Relaxed point defects in ScGa3N4 (Pmn21)

Each is one defect in a periodic cell, named by the atoms that it adds and removes. Nearby atoms may have rearranged, and its site needn't be the most stable one. Unless it was free, the lattice is the bulk crystal's, which may come from another functional.

Ga in place of one N atom (Ga25N31Sc8, charge +1, atomic moments summing to 0.7 μB), loosely relaxed in r2SCAN:
64
Lattice="6.5426 5.6684 -5.2141 6.5426 -5.6684 -5.2141 -6.5426 5.6684 -5.2141" pbc="T T T"
N 4.845 3.732 -13.683
N 8.259 3.733 -13.65
Ga 3.327 4.674 -12.981
Sc 6.556 4.747 -13.048
N 4.958 1.896 -11.108
N 8.144 1.897 -11.099
N 3.295 4.649 -11.058
N 1.568 1.969 -11.036
N 1.557 7.58 -11.042
N 6.459 4.508 -10.923
Sc 3.289 0.84 -10.614
Sc 3.384 6.664 -10.573
Ga 1.605 3.869 -10.522
Ga 6.538 1.096 -10.392
Ga 4.819 3.662 -10.375
Ga 8.195 3.707 -10.43
Ga 1.65 9.391 -10.369
Sc 9.846 1.003 -10.348
N 0.002 1.052 -8.571
N 1.726 3.841 -8.596
N 4.83 -1.96 -8.455
N 3.332 0.866 -8.482
N 8.287 3.715 -8.485
N -1.65 3.769 -8.48
N 0.002 6.724 -8.475
N 8.285 -1.903 -8.408
N 6.553 1.142 -8.446
N 4.786 3.705 -8.44
N 3.287 6.599 -8.449
Ga 1.736 1.943 -8.315
N 9.866 0.939 -8.205
Sc 6.526 -0.882 -7.918
Ga -1.562 1.944 -7.861
Ga 3.274 -0.997 -7.811
Ga 4.871 1.891 -7.792
Ga 8.194 1.917 -7.764
Ga -3.249 4.631 -7.834
Ga 3.275 4.729 -7.845
Sc 0.045 4.761 -7.78
Ga -1.623 7.575 -7.831
Ga 1.661 7.554 -7.842
Sc 6.535 4.569 -7.723
Ga 0.877 2.121 -6.13
N 4.958 -3.688 -5.856
N 3.26 -1.022 -5.853
N -1.203 1.957 -5.878
N -3.242 4.474 -5.886
N 3.343 4.734 -5.868
N 6.511 -0.865 -5.818
N 4.9 1.922 -5.841
N 6.566 4.719 -5.661
N -0.014 4.877 -5.627
Ga 6.512 -4.685 -5.308
Ga 4.931 -1.854 -5.225
Sc 3.149 0.942 -5.2
Ga 6.511 0.995 -5.207
Ga -1.583 3.779 -5.162
Ga 4.902 3.757 -5.189
Ga 1.72 4.026 -5.119
Ga 0.049 0.518 -4.871
N 3.256 0.896 -3.083
N -0.043 0.927 -3.009
Ga -1.685 1.894 -2.573
Ga 1.622 1.907 -2.576

Ga in place of one N atom (Ga25N31Sc8, charge +5, atomic moments summing to 0.6 μB), loosely relaxed in r2SCAN:
64
Lattice="6.5426 5.6684 -5.2141 6.5426 -5.6684 -5.2141 -6.5426 5.6684 -5.2141" pbc="T T T"
N 4.777 3.766 -13.675
N 8.308 3.766 -13.676
Sc 6.542 4.684 -13.061
Ga 3.261 4.664 -12.969
N 4.964 1.972 -11.1
N 8.121 1.972 -11.1
N 1.609 7.637 -11.1
N 1.559 1.903 -11.033
N 3.243 4.608 -11.028
N 6.542 4.739 -10.932
Sc 3.301 0.916 -10.476
Sc 9.784 0.916 -10.477
Ga 0 0.967 -10.39
Ga 1.676 3.688 -10.422
Ga 4.891 3.795 -10.393
Ga 8.195 3.795 -10.393
Sc 3.268 6.588 -10.446
Ga 1.603 9.45 -10.389
Ga 6.543 1.367 -10.333
Sc -0.001 4.954 -8.63
N 6.543 1.053 -8.469
N 4.791 3.733 -8.466
N 8.294 3.733 -8.466
N 0 6.947 -8.53
N 4.87 -1.959 -8.391
N 8.215 -1.959 -8.39
N 0 1.044 -8.422
N -1.619 3.677 -8.353
N 1.617 3.677 -8.352
N 3.333 0.856 -8.349
N 9.752 0.856 -8.349
N 3.262 6.565 -8.333
Ga -1.74 1.762 -7.939
Ga 1.74 1.761 -7.939
Ga 3.281 -1.005 -7.755
Ga 4.882 1.928 -7.816
Ga 8.204 1.928 -7.816
Ga -3.245 4.663 -7.798
Ga 3.244 4.662 -7.798
Sc 6.543 4.683 -7.811
Ga -1.664 7.622 -7.827
Ga 1.663 7.622 -7.828
Sc 6.543 -0.91 -7.741
Ga 0 3.149 -6.717
N -1.46 1.987 -5.908
N 1.46 1.987 -5.907
N 4.934 1.969 -5.886
N -3.296 4.601 -5.863
N 3.295 4.6 -5.863
N 4.983 -3.765 -5.819
N 3.299 -1.06 -5.814
N 6.542 4.757 -5.694
N 6.542 -0.871 -5.555
Ga 6.543 1.207 -5.273
Ga 4.866 -1.98 -5.208
Sc 3.274 0.92 -5.233
Ga 4.939 3.782 -5.174
Ga 0 0.879 -5.097
Ga -1.969 3.643 -5.007
Ga 1.969 3.642 -5.006
N 0 1.02 -3.199
N 3.281 0.897 -3.12
Ga -1.63 1.84 -2.546
Ga 1.63 1.84 -2.546

Ga in place of one N atom (Ga25N31Sc8, charge -1, atomic moments summing to 0.6 μB), loosely relaxed in r2SCAN:
64
Lattice="6.5426 5.6684 -5.2141 6.5426 -5.6684 -5.2141 -6.5426 5.6684 -5.2141" pbc="T T T"
N 4.853 3.763 -13.683
N 8.226 3.762 -13.684
Ga 3.289 4.694 -13.029
Sc 6.539 4.753 -13
N 4.953 2.128 -11.08
N 8.126 2.128 -11.08
N 3.238 4.655 -11.088
N 1.559 7.615 -11.1
N 1.582 1.86 -11.046
N 6.539 4.828 -10.897
Sc 3.371 0.874 -10.518
Sc 9.709 0.874 -10.518
Ga 1.692 3.688 -10.486
Ga -0.003 0.971 -10.383
Ga 6.54 1.286 -10.38
Ga 4.884 3.885 -10.4
Ga 8.195 3.885 -10.401
Sc 3.196 6.581 -10.369
Ga 1.557 9.424 -10.409
N -0.003 6.818 -8.551
N -1.771 3.67 -8.532
N 1.765 3.67 -8.532
N 4.825 3.773 -8.467
N 8.255 3.773 -8.467
N 4.763 -2 -8.39
N 8.316 -2.001 -8.39
N 3.291 0.902 -8.4
N 9.788 0.902 -8.4
N -0.003 1.063 -8.441
N 6.54 1.141 -8.404
Sc -0.003 4.735 -8.384
N 3.221 6.554 -8.245
Sc 6.54 -0.945 -8.004
Sc 6.54 4.756 -7.858
Ga 3.247 -0.975 -7.815
Ga -1.669 1.881 -7.814
Ga 1.662 1.881 -7.815
Ga 4.872 1.941 -7.826
Ga 8.207 1.942 -7.826
Ga -3.25 4.635 -7.77
Ga 3.244 4.635 -7.77
Ga -1.606 7.613 -7.788
Ga 1.6 7.613 -7.788
N 3.299 -1.014 -5.875
N -1.652 1.8 -5.86
N 1.646 1.801 -5.86
N 4.978 1.947 -5.886
N 4.955 -3.808 -5.832
N -3.395 4.535 -5.85
N 3.39 4.535 -5.85
Ga -0.003 4.803 -5.828
N 6.539 -0.945 -5.678
N 6.54 4.771 -5.748
Ga 4.845 -1.981 -5.271
Ga 6.54 1.036 -5.297
Sc 3.34 0.912 -5.155
Ga -0.003 1.05 -5.197
Ga -1.825 3.628 -5.159
Ga 1.82 3.628 -5.158
Ga 4.979 3.756 -5.194
N -0.003 1.09 -3.244
N 3.316 0.886 -3.031
Ga -1.662 1.859 -2.553
Ga 1.656 1.859 -2.552
